Relaxed point defects in Hf2IrAl8 (P4/mmm)

Each is one defect in a periodic cell, named by the atoms that it adds and removes. Nearby atoms may have rearranged, and its site needn't be the most stable one. Unless it was free, the lattice is the bulk crystal's, which may come from another functional.

One Hf vacancy (Al40Hf9Ir5), relaxed in r2SCAN:
54
Lattice="-4.143 -8.286 0 -8.286 4.143 0 0 8.286 -10.7769" pbc="T T T"
Ir -8.271 4.133 -10.76
Ir -4.134 4.155 -10.761
Ir -8.299 8.274 -10.761
Al -6.172 0.005 -9.355
Al -8.282 2.069 -9.381
Al -6.201 4.12 -9.39
Al -2.073 4.143 -9.378
Al -8.307 6.204 -9.389
Al -4.122 6.23 -9.395
Al -6.225 8.301 -9.395
Al -4.134 2.026 -9.348
Al -10.402 4.136 -9.347
Al -8.293 10.402 -9.35
Hf -8.284 -0.003 -7.383
Al -6.187 2.041 -7.428
Al -2.101 2.044 -7.426
Al -10.385 2.102 -7.427
Hf -8.287 4.145 -7.381
Hf -4.145 4.146 -7.38
Al -6.214 6.215 -7.413
Al -2.039 6.243 -7.429
Hf -8.284 8.285 -7.38
Al -8.291 -2.06 -5.388
Al -4.149 -2.025 -5.445
Al -10.369 -0.006 -5.388
Al -6.167 0.004 -5.446
Al -2.115 -0.003 -5.444
Al -4.135 2.025 -5.446
Al -8.282 2.071 -5.404
Al -6.201 4.147 -5.389
Al -2.071 4.142 -5.403
Al -8.28 6.202 -5.387
Hf -4.156 -4.154 -3.395
Al -10.357 -2.072 -3.359
Al -6.21 -2.06 -3.362
Hf -8.299 0.01 -3.392
Hf -4.142 -0.001 -3.405
Al -10.37 2.077 -3.363
Al -6.204 2.063 -3.361
Al -2.078 2.06 -3.363
Hf -8.272 4.131 -3.393
Hf -4.131 4.152 -3.391
Al -4.142 -6.205 -1.359
Al -6.207 -4.139 -1.369
Al -8.288 -2.078 -1.37
Al -4.148 -2.07 -1.374
Al -10.359 0.003 -1.374
Al -6.229 0 -1.375
Al -2.076 0.005 -1.361
Al -8.29 2.062 -1.355
Al -4.143 2.077 -1.378
Al -6.203 4.143 -1.358
Ir -4.158 0.011 -0.003
Ir -8.283 4.143 -0.026

One Ir vacancy (Al40Hf10Ir4), relaxed in r2SCAN:
54
Lattice="-4.143 -8.286 0 -8.286 4.143 0 0 8.286 -10.7769" pbc="T T T"
Ir -8.366 4.156 -10.772
Al -6.122 -0.004 -9.406
Al -4.142 1.977 -9.407
Al -8.285 2.071 -9.404
Al -10.448 4.149 -9.402
Al -6.244 4.136 -9.417
Al -2.073 4.139 -9.404
Al -8.292 6.244 -9.416
Al -4.139 6.186 -9.42
Al -6.185 8.298 -9.42
Al -8.279 10.447 -9.405
Hf -8.294 0.001 -7.389
Hf -4.145 0.002 -7.364
Al -10.359 2.077 -7.437
Al -6.212 2.065 -7.44
Al -2.077 2.072 -7.436
Hf -8.275 4.14 -7.367
Hf -4.141 4.152 -7.391
Al -6.212 6.218 -7.446
Al -2.069 6.216 -7.435
Hf -8.284 8.279 -7.389
Al -4.144 -2.088 -5.388
Al -10.355 -0.004 -5.391
Al -6.23 -0.008 -5.387
Al -2.071 0 -5.388
Al -8.285 2.056 -5.386
Al -4.144 2.087 -5.391
Al -2.074 4.147 -5.386
Al -6.199 4.151 -5.39
Al -8.285 6.231 -5.389
Al -4.143 6.214 -5.388
Hf -4.145 -4.136 -3.388
Hf -8.288 -0.009 -3.386
Hf -4.154 0.003 -3.41
Hf -8.284 4.141 -3.413
Hf -4.135 4.142 -3.388
Al -10.36 -2.073 -3.342
Al -6.217 -2.075 -3.331
Al -10.352 2.071 -3.341
Al -6.217 2.078 -3.337
Al -2.07 2.066 -3.34
Al -4.15 -6.304 -1.372
Al -6.244 -4.155 -1.357
Al -4.137 -2.101 -1.361
Al -8.29 -2.043 -1.357
Al -10.356 0.004 -1.373
Al -6.185 0.007 -1.36
Al -1.981 -0.006 -1.375
Al -4.144 2.072 -1.373
Al -8.287 2.166 -1.37
Al -6.307 4.147 -1.371
Ir -4.156 -4.222 0.001
Ir -4.063 -0.013 -0.004
Ir -8.273 0.079 -0.001

One Al vacancy (Al39Hf10Ir5), relaxed in r2SCAN:
54
Lattice="-4.143 -8.286 0 -8.286 4.143 0 0 8.286 -10.7769" pbc="T T T"
Ir -4.139 8.291 -10.774
Al -6.212 0.015 -9.398
Al -8.261 2.073 -9.394
Al -4.139 2.073 -9.37
Al -10.358 4.149 -9.398
Al -6.215 4.132 -9.398
Al -2.074 4.132 -9.399
Al -8.309 6.211 -9.395
Al -4.137 6.215 -9.403
Al -6.214 8.286 -9.402
Al -8.287 10.359 -9.405
Hf -8.285 0.003 -7.385
Hf -4.148 -0.032 -7.387
Al -10.361 2.071 -7.418
Al -6.182 2.076 -7.393
Al -2.1 2.069 -7.395
Hf -8.285 4.141 -7.384
Hf -4.138 4.179 -7.388
Al -6.212 6.215 -7.419
Al -2.071 6.216 -7.418
Hf -8.286 8.283 -7.381
Al -8.277 -2.07 -5.388
Al -4.152 -2.073 -5.389
Al -10.357 0 -5.388
Al -6.187 0.038 -5.389
Al -2.103 0.026 -5.387
Al -8.321 2.078 -5.388
Al -6.183 4.117 -5.39
Al -2.099 4.105 -5.388
Al -8.251 6.207 -5.389
Hf -4.144 -4.146 -3.392
Al -10.354 -2.071 -3.359
Al -6.215 -2.073 -3.359
Hf -8.286 0.003 -3.396
Hf -4.148 -0.036 -3.388
Al -10.36 2.071 -3.357
Al -6.186 2.074 -3.381
Al -2.104 2.067 -3.384
Hf -8.287 4.145 -3.393
Hf -4.138 4.175 -3.39
Al -4.168 -6.216 -1.383
Al -6.217 -4.158 -1.379
Al -8.285 -2.073 -1.372
Al -4.149 -2.072 -1.374
Al -10.358 0 -1.375
Al -6.212 0.011 -1.378
Al -2.071 0.011 -1.379
Al -8.263 2.075 -1.382
Al -4.147 2.07 -1.407
Al -6.214 4.137 -1.379
Ir -4.141 -8.279 0
Ir -8.288 -4.15 0
Ir -4.147 -4.148 -0.003
Ir -8.286 0 0
